Relaxed surfaces of Hf9C8Hg5 (P-3m1)

Miller indices refer to the conventional cell with roughly a = 3.3 Å, c = 37.0 Å. A slab's termination, or an adsorbate's site, needn't be the most stable one. Unless it was free, the lattice is the bulk crystal's, which may come from another functional.

A (01-15) slab (32 C, 36 Hf and 20 Hg atoms), relaxed in r2SCAN with the first 50 atoms held:
88
Lattice="3.2962 0 0 -1.6481 39.7392 0 0 0 29.6638" pbc="T T F"
Hf 0 32.381 11.835
C 1.648 2.717 12.035
Hg 1.648 18.332 12.143
C 1.648 33.946 12.252
Hf 0 4.283 12.452
Hf 0 35.543 12.657
C 1.648 5.904 12.848
Hg 0 24.626 12.78
Hf 1.648 27.149 12.828
C 1.648 37.125 13.067
Hg 1.648 15.665 13.17
Hf 0 7.425 13.282
C 0 28.557 13.306
Hf 0 38.714 13.475
C 1.648 9.132 13.645
Hf 1.648 30.264 13.669
Hg 0 22.023 13.781
C 0 0.563 13.884
Hf 0 10.539 14.123
C 0 31.784 14.103
Hg 1.648 13.062 14.171
Hf 1.648 2.146 14.294
Hf 1.648 33.406 14.499
C 0 3.742 14.699
Hg 0 19.357 14.808
C 0 34.972 14.916
Hf 1.648 5.308 15.116
Hf 1.648 36.568 15.321
Hg 1.648 25.652 15.444
C 0 6.93 15.512
Hf 0 28.175 15.492
C 0 38.151 15.731
Hg 0 16.691 15.834
Hf 1.648 8.45 15.946
C 1.648 29.582 15.97
Hf 0 0 16.14
C 0 10.157 16.309
Hf 0 31.289 16.333
Hg 1.648 23.048 16.446
C 1.648 1.589 16.548
Hf 1.648 11.565 16.787
Hg 0 14.088 16.836
C 1.648 32.81 16.767
Hf 0 3.171 16.958
Hf 0 34.431 17.163
C 1.648 4.768 17.364
Hg 1.648 20.382 17.472
C 1.648 35.997 17.58
Hf 0 6.333 17.781
Hf 0 37.593 17.985
Hf 1.648 25.377 7.609
C 0 26.682 7.851
Hf 1.648 28.332 8.5
C 0 29.825 8.765
Hf 1.648 31.393 9.291
C -0.001 32.977 9.594
Hg 1.649 23.595 9.926
Hf 0 26.143 10.14
Hf 1.648 34.528 10.09
C -0.001 36.133 10.417
C 1.648 27.612 10.635
Hf 1.648 37.686 10.905
Hg 1.647 21.039 11.052
Hf 0 29.232 11.061
C 0 39.293 11.234
C 1.648 30.803 11.439
Hf 0 1.109 11.719
Hg -0.004 26.534 18.089
C 1.648 7.909 18.178
C 1.648 39.153 18.415
Hf 0 9.477 18.551
Hg 1.644 17.686 18.605
Hf 1.648 1.033 18.718
C 1.648 11.102 18.984
C 0 2.581 19.199
Hg -0.002 23.808 19.214
Hf 1.648 4.19 19.526
Hf 0 12.554 19.467
Hg 1.647 15.091 19.659
C 0 5.737 20.023
Hg 0.002 20.946 20.201
Hf 1.648 7.328 20.324
C 0 8.892 20.852
Hf 1.648 10.393 21.12
C 0 12.045 21.722
Hg 0.001 18.388 21.655
Hf 1.648 13.377 22.055
Hg -0.001 15.762 22.697
